Relaxed structures: P63mc InN(11-20) on Pm-3m RbMnF3(100)

1 cell of InN(11-20) on 1 of RbMnF3(100), with [1-100] along [011]; the film is strained by +3.8% and −3.1% in the plane and +0.2% along its normal. The learned potential PET-MAD placed the film on the substrate, for up to three pairs of terminations. DFT then relaxed up to 6 Å on each side of the interface, with the rest of the substrate held and the rest of the film rigid, and the same atoms of each slab alone.

The strained slab of P63mc InN(11-20) alone (26 In and 26 N atoms), relaxed in r2SCAN+rVV10:
52
Lattice="5.9398 0 0 0 5.9398 0 0 0 34.56" pbc="T T F"
N 3.408 2.841 6.625
N 5.491 5.811 6.625
In 3.644 0.803 6.846
In 5.255 3.773 6.846
In 0.507 0.648 8.377
N 0.46 2.833 8.409
In 2.452 3.618 8.377
N 2.499 5.803 8.409
In 3.458 0.652 10.202
N 3.427 2.842 10.182
In 5.439 3.621 10.202
N 5.47 5.811 10.18
In 0.475 0.641 11.955
N 0.47 2.835 11.957
In 2.48 3.611 11.957
N 2.489 5.806 11.956
In 3.445 0.641 13.73
N 3.44 2.835 13.731
In 5.449 3.611 13.731
N 5.459 5.806 13.731
In 0.475 0.641 15.505
N 0.47 2.835 15.506
In 2.48 3.611 15.506
N 2.489 5.806 15.505
In 3.445 0.641 17.279
N 3.44 2.835 17.28
In 5.449 3.611 17.281
N 5.459 5.806 17.28
In 0.475 0.641 19.054
N 0.47 2.835 19.055
In 2.48 3.611 19.055
N 2.489 5.806 19.055
In 3.445 0.641 20.829
N 3.44 2.835 20.83
In 5.449 3.611 20.83
N 5.459 5.806 20.829
In 0.475 0.641 22.603
N 0.47 2.835 22.604
In 2.48 3.611 22.604
N 2.489 5.806 22.604
In 3.46 0.652 24.348
In 5.438 3.621 24.35
N 3.427 2.844 24.387
N 5.471 5.814 24.386
In 0.513 0.645 26.183
N 0.456 2.835 26.152
In 2.447 3.616 26.185
N 2.505 5.806 26.151
In 3.661 0.801 27.696
In 5.241 3.771 27.699
N 3.403 2.829 27.937
N 5.498 5.799 27.933

The interface (30 F, 26 In, 10 Mn, 26 N and 10 Rb atoms), relaxed in r2SCAN+rVV10:
102
Lattice="5.9398 0 0 0 5.9398 0 0 0 56" pbc="T T F"
F 4.606 1.336 7
F 1.64 1.644 7.001
F 4.3 4.301 7
F 1.327 4.615 6.999
Mn 2.978 2.962 7.11
Mn 5.931 5.936 7.109
Rb 2.966 0 9.022
Rb 0.004 2.971 9.022
F 5.935 0 9.112
F 2.972 2.969 9.114
F 1.486 1.484 11.093
F 4.451 1.486 11.094
Mn 2.969 2.968 11.108
F 1.484 4.454 11.093
F 4.456 4.455 11.094
Mn 5.937 5.938 11.108
F 0 0 13.1
Rb 2.97 0 13.1
Rb 0 2.97 13.1
F 2.97 2.97 13.1
Mn 0 0 15.2
F 1.485 1.485 15.2
F 4.455 1.485 15.2
Mn 2.97 2.97 15.2
F 1.485 4.455 15.2
F 4.455 4.455 15.2
F 0 0 17.3
Rb 2.97 0 17.3
Rb 0 2.97 17.3
F 2.97 2.97 17.3
Mn 0 0 19.4
F 1.485 1.485 19.4
F 4.455 1.485 19.4
Mn 2.97 2.97 19.4
F 1.485 4.455 19.4
F 4.455 4.455 19.4
Rb 2.969 0.008 21.474
F 5.92 0.001 21.503
F 2.987 2.972 21.503
Rb 5.938 2.978 21.474
F 1.464 1.515 23.515
F 1.501 4.484 23.515
Mn 5.926 0.01 23.619
F 4.466 1.503 23.573
Mn 2.979 2.98 23.619
F 4.439 4.473 23.574
Rb 2.864 0.054 25.474
Rb 0.099 3.025 25.475
F 2.958 2.891 25.759
F 0.004 5.861 25.759
N 5.442 2.225 27.991
N 3.457 5.195 27.992
In 5.348 0.152 28.083
In 3.551 3.122 28.082
In 2.486 0.037 29.71
N 2.47 2.221 29.703
In 0.473 3.007 29.71
N 0.489 5.191 29.704
In 5.452 0.037 31.495
N 5.456 2.225 31.498
In 3.447 3.007 31.494
N 3.443 5.195 31.499
In 2.481 0.032 33.262
N 2.49 2.226 33.261
In 0.476 3.001 33.26
N 0.471 5.195 33.262
In 5.451 0.032 35.036
N 5.46 2.226 35.036
In 3.446 3.001 35.035
N 3.441 5.195 35.036
In 2.481 0.032 36.811
N 2.49 2.226 36.81
In 0.476 3.001 36.81
N 0.471 5.195 36.811
In 5.451 0.032 38.586
N 5.46 2.226 38.585
In 3.446 3.001 38.584
N 3.441 5.195 38.585
In 2.481 0.032 40.36
N 2.49 2.226 40.359
In 0.476 3.001 40.359
N 0.471 5.195 40.36
In 5.451 0.032 42.135
N 5.46 2.226 42.134
In 3.446 3.001 42.133
N 3.441 5.195 42.135
In 2.481 0.032 43.909
N 2.49 2.226 43.909
In 0.476 3.001 43.908
N 0.471 5.195 43.909
In 5.439 0.042 45.655
N 5.473 2.234 45.691
In 3.461 3.012 45.653
N 3.428 5.204 45.692
In 2.448 0.036 47.49
N 2.506 2.226 47.456
In 0.514 3.006 47.488
N 0.457 5.195 47.456
In 5.242 0.191 49.004
In 3.662 3.161 49
N 5.499 2.219 49.238
N 3.404 5.189 49.242
